Relaxed structures: PdRh2S4

One point defect at a time was put into PdRh2S4: Rh-on-S antisite; Rh vacancy; S-on-Rh antisite. The perfect cell has 28 atoms. Its lattice was held, and the atoms relaxed.

PdRh2S4 (I41/amd), relaxed in r2SCAN:
{"group": "I4_1/amd", "origin": 2, "cell": {"a": 7.006, "c": 9.907}, "sites": [["Pd", "4b", 0, 0.25, 0.375], ["Rh", "8c", 0, 0, 0], ["S", "16h", 0, 0.0227, 0.7618]]}

PdRh2S4 (I41/amd), relaxed in PBEsol:
{"group": "I4_1/amd", "origin": 2, "cell": {"a": 6.938, "c": 9.811}, "sites": [["Pd", "4b", 0, 0.25, 0.375], ["Rh", "8c", 0, 0, 0], ["S", "16h", 0, 0.0222, 0.7616]]}

PdRh2S4 (I41/amd), relaxed in r2SCAN+rVV10:
{"group": "I4_1/amd", "origin": 2, "cell": {"a": 6.979, "c": 9.87}, "sites": [["Pd", "4b", 0, 0.25, 0.375], ["Rh", "8c", 0, 0, 0], ["S", "16h", 0, 0.022, 0.7615]]}

A neutral Rh-on-S antisite in PdRh2S4 (I41/amd), 28-atom cell, relaxed in r2SCAN:
28
Lattice="4.9537 0 4.9537 4.9537 0 -4.9537 0 9.9074 0" pbc="T T T"
S 3.621 6.32 -3.572
Rh 3.707 8.686 -3.64
S 6.301 1.372 -1.366
S 1.382 6.32 -1.333
S 3.682 8.56 -1.272
Rh 6.188 3.719 -1.244
Rh 3.731 6.175 -1.223
Rh 1.314 8.686 -1.247
S 3.823 3.814 -1.131
S 6.093 6.085 -1.073
Pd 4.995 0.05 0.042
Pd 0.016 4.986 0.016
S 8.757 1.1 1.083
S 6.079 3.809 1.125
S 3.881 6.085 1.139
S 1.084 8.827 1.084
Rh 1.211 1.273 1.211
Rh 3.71 3.719 1.235
S 3.588 1.372 1.348
S 1.347 3.622 1.347
Rh 6.226 6.158 1.272
S 6.315 8.529 1.362
Pd 2.305 7.277 2.305
Pd 7.423 2.464 2.469
S 3.61 3.649 3.61
Rh 3.706 1.286 3.706
S 6.036 1.1 3.803
Rh 3.803 8.707 3.803

A neutral Rh-on-S antisite in PdRh2S4 (I41/amd), 28-atom cell, relaxed in PBEsol:
28
Lattice="4.9057 0 4.9057 4.9057 0 -4.9057 0 9.8114 0" pbc="T T T"
S 3.572 6.263 -3.553
Rh 3.664 8.612 -3.588
S 6.253 1.349 -1.346
S 1.352 6.263 -1.333
Rh 6.133 3.678 -1.232
Rh 3.682 6.111 -1.224
S 3.656 8.475 -1.25
Rh 1.318 8.612 -1.242
S 3.788 3.772 -1.118
S 6.021 6.021 -1.082
Pd 4.95 0.057 0.044
Pd 0.02 4.946 0.02
S 8.677 1.099 1.09
S 6.02 3.765 1.114
S 3.824 6.021 1.115
S 1.073 8.736 1.073
Rh 1.205 1.257 1.205
Rh 3.673 3.678 1.228
Rh 6.15 6.094 1.244
S 3.56 1.349 1.348
S 1.332 3.583 1.332
S 6.244 8.445 1.339
Pd 2.277 7.206 2.277
Pd 7.354 2.449 2.448
S 3.583 3.616 3.583
Rh 3.687 1.282 3.687
S 5.995 1.099 3.772
Rh 3.769 8.615 3.769

A neutral Rh-on-S antisite in PdRh2S4 (I41/amd), 28-atom cell, relaxed in r2SCAN+rVV10:
28
Lattice="4.9351 0 4.9351 4.9351 0 -4.9351 0 9.8702 0" pbc="T T T"
S 3.612 6.295 -3.559
Rh 3.69 8.655 -3.623
S 6.275 1.366 -1.359
S 1.376 6.295 -1.323
S 3.673 8.529 -1.262
Rh 6.167 3.706 -1.24
Rh 3.718 6.15 -1.217
Rh 1.312 8.655 -1.245
S 3.806 3.796 -1.129
S 6.074 6.066 -1.069
Pd 4.978 0.052 0.043
Pd 0.016 4.972 0.016
S 8.719 1.099 1.08
S 6.059 3.791 1.124
S 3.866 6.066 1.139
S 1.08 8.792 1.08
Rh 1.205 1.268 1.205
Rh 3.695 3.706 1.232
S 3.576 1.366 1.339
S 1.338 3.61 1.338
Rh 6.204 6.134 1.269
S 6.287 8.499 1.351
Pd 2.294 7.251 2.294
Pd 7.395 2.454 2.46
S 3.602 3.636 3.602
Rh 3.692 1.277 3.692
S 6.015 1.099 3.783
Rh 3.786 8.664 3.786

A neutral Rh vacancy in PdRh2S4 (I41/amd), 28-atom cell, relaxed in r2SCAN:
{"group": "P2/m", "cell": {"a": 7.006, "b": 7.006, "c": 9.907, "beta": 90.0}, "sites": [["Pd", "2m", 0.2526, 0, 0.6288], ["Pd", "2n", 0.2537, 0.5, 0.8801], ["Rh", "1d", 0.5, 0, 0], ["Rh", "1f", 0, 0.5, 0.5], ["Rh", "1h", 0.5, 0.5, 0.5], ["Rh", "4o", 0.241, 0.2454, 0.2463], ["S", "2m", 0.0206, 0, 0.2506], ["S", "2m", 0.4705, 0, 0.239], ["S", "2n", 0.017, 0.5, 0.2618], ["S", "2n", 0.47, 0.5, 0.2615], ["S", "4o", 0.2504, 0.2742, 0.4885], ["S", "4o", 0.2536, 0.23, 0.0119]]}

A neutral Rh vacancy in PdRh2S4 (I41/amd), 28-atom cell, relaxed in PBEsol:
{"group": "P2/m", "cell": {"a": 6.938, "b": 6.938, "c": 9.811, "beta": 90.0}, "sites": [["Pd", "2m", 0.2571, 0, 0.6261], ["Pd", "2n", 0.2561, 0.5, 0.8779], ["Rh", "1d", 0.5, 0, 0], ["Rh", "1f", 0, 0.5, 0.5], ["Rh", "1h", 0.5, 0.5, 0.5], ["Rh", "4o", 0.2377, 0.2446, 0.2451], ["S", "2m", 0.0133, 0, 0.2454], ["S", "2m", 0.4694, 0, 0.2382], ["S", "2n", 0.0155, 0.5, 0.261], ["S", "2n", 0.4665, 0.5, 0.2609], ["S", "4o", 0.25, 0.2733, 0.4869], ["S", "4o", 0.2506, 0.2282, 0.0094]]}

A neutral Rh vacancy in PdRh2S4 (I41/amd), 28-atom cell, relaxed in r2SCAN+rVV10:
{"group": "P2/m", "cell": {"a": 6.979, "b": 6.979, "c": 9.87, "beta": 90.0}, "sites": [["Pd", "2m", 0.2541, 0, 0.6283], ["Pd", "2n", 0.2546, 0.5, 0.8795], ["Rh", "1d", 0.5, 0, 0], ["Rh", "1f", 0, 0.5, 0.5], ["Rh", "1h", 0.5, 0.5, 0.5], ["Rh", "4o", 0.2395, 0.2452, 0.2458], ["S", "2m", 0.0175, 0, 0.2484], ["S", "2m", 0.4701, 0, 0.2389], ["S", "2n", 0.0158, 0.5, 0.2613], ["S", "2n", 0.4693, 0.5, 0.2609], ["S", "4o", 0.2503, 0.2733, 0.4883], ["S", "4o", 0.2514, 0.229, 0.0106]]}

A neutral S-on-Rh antisite in PdRh2S4 (I41/amd), 28-atom cell, relaxed in r2SCAN:
{"group": "P2/m", "cell": {"a": 7.006, "b": 7.006, "c": 9.907, "beta": 90.0}, "sites": [["Pd", "2m", 0.2556, 0, 0.6227], ["Pd", "2n", 0.2545, 0.5, 0.8733], ["Rh", "1d", 0.5, 0, 0], ["Rh", "1f", 0, 0.5, 0.5], ["Rh", "1h", 0.5, 0.5, 0.5], ["Rh", "4o", 0.2425, 0.2475, 0.2471], ["S", "1a", 0, 0, 0], ["S", "2m", 0.0162, 0, 0.2394], ["S", "2m", 0.4737, 0, 0.2379], ["S", "2n", 0.0202, 0.5, 0.2623], ["S", "2n", 0.4701, 0.5, 0.2618], ["S", "4o", 0.2497, 0.2724, 0.4857], ["S", "4o", 0.2517, 0.2295, 0.0097]]}

A neutral S-on-Rh antisite in PdRh2S4 (I41/amd), 28-atom cell, relaxed in PBEsol:
{"group": "P2/m", "cell": {"a": 6.938, "b": 6.938, "c": 9.811, "beta": 90.0}, "sites": [["Pd", "2m", 0.2569, 0, 0.6229], ["Pd", "2n", 0.2551, 0.5, 0.8728], ["Rh", "1d", 0.5, 0, 0], ["Rh", "1f", 0, 0.5, 0.5], ["Rh", "1h", 0.5, 0.5, 0.5], ["Rh", "4o", 0.2415, 0.2473, 0.247], ["S", "1a", 0, 0, 0], ["S", "2m", 0.0148, 0, 0.2393], ["S", "2m", 0.4733, 0, 0.2379], ["S", "2n", 0.0195, 0.5, 0.2622], ["S", "2n", 0.4693, 0.5, 0.2618], ["S", "4o", 0.2498, 0.2722, 0.4859], ["S", "4o", 0.2514, 0.2294, 0.0095]]}

A neutral S-on-Rh antisite in PdRh2S4 (I41/amd), 28-atom cell, relaxed in r2SCAN+rVV10:
{"group": "P2/m", "cell": {"a": 6.979, "b": 6.979, "c": 9.87, "beta": 90.0}, "sites": [["Pd", "2m", 0.2562, 0, 0.6227], ["Pd", "2n", 0.2546, 0.5, 0.8731], ["Rh", "1d", 0.5, 0, 0], ["Rh", "1f", 0, 0.5, 0.5], ["Rh", "1h", 0.5, 0.5, 0.5], ["Rh", "4o", 0.2421, 0.2474, 0.2471], ["S", "1a", 0, 0, 0], ["S", "2m", 0.0151, 0, 0.2394], ["S", "2m", 0.474, 0, 0.2381], ["S", "2n", 0.0195, 0.5, 0.2621], ["S", "2n", 0.4704, 0.5, 0.2615], ["S", "4o", 0.2496, 0.2718, 0.486], ["S", "4o", 0.2513, 0.2297, 0.0094]]}
